Relaxed surfaces of WPt2 (Immm)

Miller indices refer to the conventional cell with roughly a = 2.8 Å, b = 8.3 Å, c = 4.0 Å. A slab's termination, or an adsorbate's site, needn't be the most stable one. Unless it was free, the lattice is the bulk crystal's, which may come from another functional.

A (121) slab (16 Pt and 8 W atoms), relaxed in r2SCAN:
24
Lattice="4.8014 0 0 0.8275 4.758 0 0 0 29.9816" pbc="T T F"
Pt 4.878 0.66 7.436
W 1.666 3.011 8.192
Pt 2.466 0.388 8.62
Pt 4.042 2.592 9.279
W 0.842 4.732 9.935
Pt 1.571 2.144 10.678
Pt 3.258 4.335 11.348
W 3.985 1.776 12.047
Pt 0.794 3.941 12.647
Pt 1.603 1.332 13.354
W 3.214 3.489 13.945
Pt 3.946 0.919 14.645
Pt 0.827 3.098 15.337
W 1.558 0.529 16.037
Pt 3.169 2.685 16.627
Pt 3.978 0.077 17.335
W 0.787 2.242 17.934
Pt 2.341 4.44 18.633
Pt 3.201 1.873 19.304
W 4.758 4.043 20.046
Pt 0.731 1.426 20.703
Pt 2.306 3.63 21.362
W 3.106 1.007 21.79
Pt 4.695 3.357 22.546

A (071) slab (20 Pt and 10 W atoms), relaxed in r2SCAN:
30
Lattice="2.7728 0 0 1.3864 14.4483 0 0 0 26.4201" pbc="T T F"
Pt 2.773 1.585 7.469
W 2.773 13.817 8.266
Pt 2.773 5.352 8.55
Pt 1.386 11.524 8.755
W 1.386 3.113 9.259
Pt 2.773 9.165 9.615
Pt 2.773 0.817 10.056
W 1.386 6.883 10.338
Pt 2.773 12.905 10.78
Pt 2.773 4.604 11.15
W 1.386 10.618 11.46
Pt 1.386 2.304 11.932
Pt 2.773 8.371 12.247
W 1.386 14.421 12.64
Pt 1.386 6.104 13.057
Pt 2.773 12.131 13.363
W 2.773 3.815 13.78
Pt 1.386 9.865 14.173
Pt 1.386 1.483 14.488
W 2.773 7.618 14.96
Pt 1.386 13.632 15.27
Pt 1.386 5.33 15.64
W 2.773 11.353 16.082
Pt 2.773 2.97 16.364
Pt 1.386 9.071 16.805
W 1.386 0.674 17.161
Pt 2.773 6.712 17.665
Pt 1.386 12.884 17.87
W 1.386 4.419 18.154
Pt 2.773 2.203 18.951

A (111) slab (20 Pt and 10 W atoms), relaxed in r2SCAN:
30
Lattice="4.8294 0 0 1.592 8.6049 0 0 0 25.3086" pbc="T T F"
Pt 4.599 5.197 7.432
W 2.349 3.889 7.889
Pt 4.715 2.59 8.069
Pt 2.306 1.333 8.491
W 0.008 0.035 8.939
Pt 3.976 7.288 9.116
Pt 1.586 5.933 9.411
W 3.985 4.619 9.858
Pt 1.534 3.321 10.303
Pt 3.962 1.879 10.706
W 1.553 0.552 10.974
Pt 5.568 7.859 11.357
Pt 3.16 6.509 11.738
W 5.579 5.192 12.082
Pt 3.18 3.904 12.468
Pt 0.773 2.495 12.841
W 3.204 1.206 13.226
Pt 2.385 8.495 13.571
Pt 4.807 7.145 13.951
W 2.4 5.847 14.335
Pt 4.821 4.52 14.602
Pt 2.419 3.077 15.005
W 4.797 1.78 15.451
Pt 2.367 0.466 15.897
Pt 1.569 7.716 16.193
W 3.946 6.364 16.37
Pt 1.647 5.066 16.818
Pt 4.068 3.809 17.24
W 1.604 2.509 17.419
Pt 4.183 1.201 17.877

A (011) slab (16 Pt and 8 W atoms), relaxed in r2SCAN with the first 10 atoms held:
24
Lattice="2.7728 0 0 0 9.1938 0 0 0 29.019" pbc="T T F"
Pt 0 4.225 12.104
Pt 1.386 8.822 12.104
W 0 1.701 13.307
W 1.386 6.298 13.307
Pt 1.386 3.773 14.509
Pt 0 8.37 14.509
Pt 1.386 1.328 15.674
Pt 0 5.925 15.674
W 0 3.401 16.877
W 1.386 7.998 16.877
Pt 0 5.108 7.598
Pt 0 2.429 8.592
Pt 1.386 7.327 8.555
W 1.386 4.547 9.723
W 0 0.044 9.753
Pt 0 6.646 10.932
Pt 1.386 2.088 10.983
Pt 0 0.945 18.081
Pt 1.386 5.426 18.066
Pt 0 7.658 19.197
Pt 1.386 3.01 19.537
W 1.386 0.482 20.34
W 0 5.205 20.342
Pt 1.386 7.169 21.551

A (130) slab (16 Pt and 8 W atoms), relaxed in r2SCAN:
24
Lattice="3.9541 0 0 -1.9771 5.8755 0 0 0 28.4909" pbc="T T F"
Pt 1.977 0.091 7.397
Pt 1.977 3.86 7.418
W 0 1.969 7.56
W 1.977 5.873 9.238
Pt 1.977 1.956 9.332
Pt 0 3.93 9.374
Pt 0 1.964 11.342
W 1.977 3.901 11.337
Pt 0 5.846 11.287
W 1.977 1.959 13.234
Pt 0 3.89 13.241
Pt 0 0.008 13.289
Pt 0 1.929 15.202
Pt 1.977 3.923 15.25
W 0 5.853 15.257
Pt 1.977 5.848 17.149
Pt 1.977 1.966 17.204
W 0 3.912 17.154
Pt 1.977 3.882 19.116
Pt 0 5.857 19.159
W 0 1.94 19.253
W 1.977 5.843 20.931
Pt 1.977 1.846 21.094
Pt 0 3.952 21.073

A (170) slab (20 Pt and 10 W atoms), relaxed in r2SCAN:
30
Lattice="3.9541 0 0 -1.9771 10.5549 0 0 0 25.9518" pbc="T T F"
Pt 1.977 8.482 7.491
W 0 10.084 8.262
Pt 1.977 5.869 8.511
Pt 0 1.338 8.777
W 0 7.65 9.184
Pt 1.977 3.288 9.495
Pt 1.977 9.471 9.96
W 0 5.107 10.241
Pt 1.977 0.761 10.652
Pt 1.977 6.904 11.001
W 0 2.599 11.23
Pt 0 8.729 11.754
Pt 1.977 4.362 12.024
W 1.977 10.55 12.455
Pt 0 6.159 12.828
Pt 1.977 1.846 13.124
W 1.977 8.01 13.497
Pt 0 3.644 13.928
Pt 0 9.832 14.198
W 1.977 5.406 14.722
Pt 0 1.101 14.951
Pt 0 7.244 15.3
W 1.977 2.898 15.711
Pt 1.977 9.089 15.992
Pt 0 4.717 16.457
W 1.977 0.355 16.767
Pt 1.977 6.668 17.175
Pt 0 2.137 17.441
W 0 8.476 17.69
Pt 1.977 10.079 18.461

A (161) slab (20 Pt and 10 W atoms), relaxed in r2SCAN:
30
Lattice="4.8294 0 0 2.3612 7.9755 0 0 0 27.6844" pbc="T T F"
Pt 2.437 4.975 7.571
Pt 5.561 3.163 8.654
W 4.777 5.686 8.72
Pt 2.398 6.658 9.647
Pt 3.955 1.279 9.732
W 3.19 3.901 9.726
Pt 4.774 7.312 10.826
W 1.592 1.931 10.931
Pt 5.624 4.61 10.957
W 0.007 0.023 11.967
Pt 4.004 2.646 12.081
Pt 3.186 5.344 12.093
Pt 2.425 0.684 13.197
Pt 1.605 3.356 13.299
W 5.579 6.012 13.282
W 4.026 4.123 14.403
Pt 3.171 6.779 14.385
Pt 4.82 1.475 14.488
Pt 1.59 4.791 15.591
Pt 5.602 7.489 15.604
W 2.408 2.136 15.717
Pt 3.982 5.525 16.728
W 0.823 0.228 16.753
Pt 4.832 2.823 16.859
Pt 3.289 0.88 17.952
Pt 2.378 3.477 18.038
W 6.416 6.234 17.959
W 4.828 4.449 18.964
Pt 4.044 6.972 19.03
Pt 2.339 5.16 20.113
